Relaxed surfaces of Ho2CoGe6 (Cmce)

Miller indices refer to the conventional cell with roughly a = 8.0 Å, b = 7.8 Å, c = 21.3 Å. A slab's termination, or an adsorbate's site, needn't be the most stable one. Unless it was free, the lattice is the bulk crystal's, which may come from another functional.

A (001) slab (4 Co, 24 Ge and 8 Ho atoms), relaxed in RPBE:
36
Lattice="5.6906 0 0 -0.0587 5.6903 0 0 0 34.5405" pbc="T T F"
Ge 3.484 0.805 7.554
Ge 0.769 3.492 7.554
Ge 0.942 0.952 8.045
Ge 3.331 3.365 7.976
Co 4.942 4.993 8.644
Ho 4.939 2.135 10.197
Ho 2.084 4.961 10.197
Ge 2.114 2.136 10.912
Ge 4.91 4.961 11.052
Ge 0.705 0.712 12.596
Ge 3.524 3.561 12.743
Ho 3.544 0.7 13.616
Ho 0.664 3.551 13.616
Co 0.691 0.698 14.903
Ge 2.2 2.223 15.988
Ge 4.853 2.22 15.994
Ge 2.169 4.876 15.994
Ge 4.821 4.871 16.003
Ge 2.005 2.026 18.537
Ge 5.044 2.031 18.546
Ge 1.979 5.065 18.546
Ge 5.016 5.068 18.552
Co 3.507 3.544 19.637
Ho 3.538 0.706 20.925
Ho 0.67 3.545 20.925
Ge 0.708 0.716 21.798
Ge 3.521 3.557 21.944
Ge 2.094 2.115 23.488
Ge 4.93 4.981 23.629
Ho 4.959 2.116 24.343
Ho 2.064 4.98 24.343
Co 2.126 2.148 25.897
Ge 3.758 3.797 26.495
Ge 0.515 0.52 26.564
Ge 3.644 0.646 26.986
Ge 0.609 3.65 26.986

A (001) slab with C added as an adsorbate (1 C, 4 Co, 24 Ge and 8 Ho atoms), relaxed in RPBE with the first 28 atoms held:
37
Lattice="5.6906 0 0 -0.0587 5.6903 0 0 0 34.5405" pbc="T T F"
Ge 3.484 0.805 6.304
Ge 0.769 3.492 6.304
Ge 3.331 3.365 6.726
Ge 0.942 0.952 6.795
Co 4.942 4.993 7.394
Ho 4.939 2.135 8.947
Ho 2.084 4.961 8.947
Ge 2.114 2.136 9.662
Ge 4.91 4.961 9.802
Ge 0.705 0.712 11.346
Ge 3.524 3.561 11.493
Ho 3.544 0.7 12.366
Ho 0.664 3.551 12.366
Co 0.691 0.698 13.653
Ge 2.2 2.223 14.738
Ge 4.853 2.22 14.744
Ge 2.169 4.876 14.744
Ge 4.821 4.871 14.753
Ge 2.005 2.026 17.287
Ge 5.044 2.031 17.296
Ge 1.979 5.065 17.296
Ge 5.016 5.068 17.302
Co 3.507 3.544 18.387
Ho 3.538 0.706 19.675
Ho 0.67 3.545 19.675
Ge 0.708 0.716 20.548
Ge 3.521 3.557 20.694
Ge 2.094 2.115 22.238
Ge 4.777 5.011 22.301
Ho 5.024 2.129 23.122
Ho 1.78 4.976 23.465
Co 2.302 2.382 24.581
C 0.38 3.295 25.064
Ge 4.077 3.973 25.111
Ge 3.713 0.815 25.681
Ge 0.542 1.286 25.978
Ge 1.406 3.676 26.743

A (001) slab with C added as an adsorbate (1 C, 4 Co, 24 Ge and 8 Ho atoms), relaxed in RPBE with the first 28 atoms held:
37
Lattice="5.6906 0 0 -0.0587 5.6903 0 0 0 34.5405" pbc="T T F"
Ge 3.484 0.805 6.304
Ge 0.769 3.492 6.304
Ge 3.331 3.365 6.726
Ge 0.942 0.952 6.795
Co 4.942 4.993 7.394
Ho 4.939 2.135 8.947
Ho 2.084 4.961 8.947
Ge 2.114 2.136 9.662
Ge 4.91 4.961 9.802
Ge 0.705 0.712 11.346
Ge 3.524 3.561 11.493
Ho 3.544 0.7 12.366
Ho 0.664 3.551 12.366
Co 0.691 0.698 13.653
Ge 2.2 2.223 14.738
Ge 4.853 2.22 14.744
Ge 2.169 4.876 14.744
Ge 4.821 4.871 14.753
Ge 2.005 2.026 17.287
Ge 5.044 2.031 17.296
Ge 1.979 5.065 17.296
Ge 5.016 5.068 17.302
Co 3.507 3.544 18.387
Ho 3.538 0.706 19.675
Ho 0.67 3.545 19.675
Ge 0.708 0.716 20.548
Ge 3.521 3.557 20.694
Ge 2.094 2.115 22.238
Ge 4.909 5.022 22.36
Ho 4.942 2.168 23.154
Ho 2.027 4.976 23.181
Co 2.101 2.131 24.58
Ge 3.718 3.91 25.333
Ge 0.434 0.781 25.457
C 1.662 3.612 25.475
Ge 3.544 0.766 25.824
Ge 0.38 4.303 26.765

A (001) slab (4 Co, 24 Ge and 8 Ho atoms), relaxed in RPBE with the first 28 atoms held:
36
Lattice="5.6906 0 0 -0.0587 5.6903 0 0 0 34.5405" pbc="T T F"
Ge 3.484 0.805 6.304
Ge 0.769 3.492 6.304
Ge 3.331 3.365 6.726
Ge 0.942 0.952 6.795
Co 4.942 4.993 7.394
Ho 4.939 2.135 8.947
Ho 2.084 4.961 8.947
Ge 2.114 2.136 9.662
Ge 4.91 4.961 9.802
Ge 0.705 0.712 11.346
Ge 3.524 3.561 11.493
Ho 3.544 0.7 12.366
Ho 0.664 3.551 12.366
Co 0.691 0.698 13.653
Ge 2.2 2.223 14.738
Ge 4.853 2.22 14.744
Ge 2.169 4.876 14.744
Ge 4.821 4.871 14.753
Ge 2.005 2.026 17.287
Ge 5.044 2.031 17.296
Ge 1.979 5.065 17.296
Ge 5.016 5.068 17.302
Co 3.507 3.544 18.387
Ho 3.538 0.706 19.675
Ho 0.67 3.545 19.675
Ge 0.708 0.716 20.548
Ge 3.521 3.557 20.694
Ge 2.094 2.115 22.238
Ge 4.887 5.02 22.388
Ho 4.98 2.155 23.073
Ho 2.023 4.954 23.094
Co 2.118 2.142 24.652
Ge 0.558 0.499 25.341
Ge 3.77 3.734 25.273
Ge 3.698 0.596 25.442
Ge 0.614 3.614 25.92

A (001) slab with CH3 added as an adsorbate (1 C, 4 Co, 24 Ge, 3 H and 8 Ho atoms), relaxed in RPBE with the first 28 atoms held:
40
Lattice="5.6906 0 0 -0.0587 5.6903 0 0 0 34.5405" pbc="T T F"
Ge 3.484 0.805 6.304
Ge 0.769 3.492 6.304
Ge 3.331 3.365 6.726
Ge 0.942 0.952 6.795
Co 4.942 4.993 7.394
Ho 4.939 2.135 8.947
Ho 2.084 4.961 8.947
Ge 2.114 2.136 9.662
Ge 4.91 4.961 9.802
Ge 0.705 0.712 11.346
Ge 3.524 3.561 11.493
Ho 3.544 0.7 12.366
Ho 0.664 3.551 12.366
Co 0.691 0.698 13.653
Ge 2.2 2.223 14.738
Ge 4.853 2.22 14.744
Ge 2.169 4.876 14.744
Ge 4.821 4.871 14.753
Ge 2.005 2.026 17.287
Ge 5.044 2.031 17.296
Ge 1.979 5.065 17.296
Ge 5.016 5.068 17.302
Co 3.507 3.544 18.387
Ho 3.538 0.706 19.675
Ho 0.67 3.545 19.675
Ge 0.708 0.716 20.548
Ge 3.521 3.557 20.694
Ge 2.094 2.115 22.238
Ge 4.931 4.999 22.362
Ho 4.945 2.137 23.11
Ho 2.058 4.985 23.117
Co 2.106 2.148 24.629
Ge 0.46 0.559 25.249
Ge 3.692 3.82 25.222
Ge 3.613 0.654 25.742
Ge 0.57 3.668 25.705
C 0.613 3.628 27.724
H 0.365 2.615 28.06
H 1.626 3.887 28.055
H 5.581 4.347 28.126
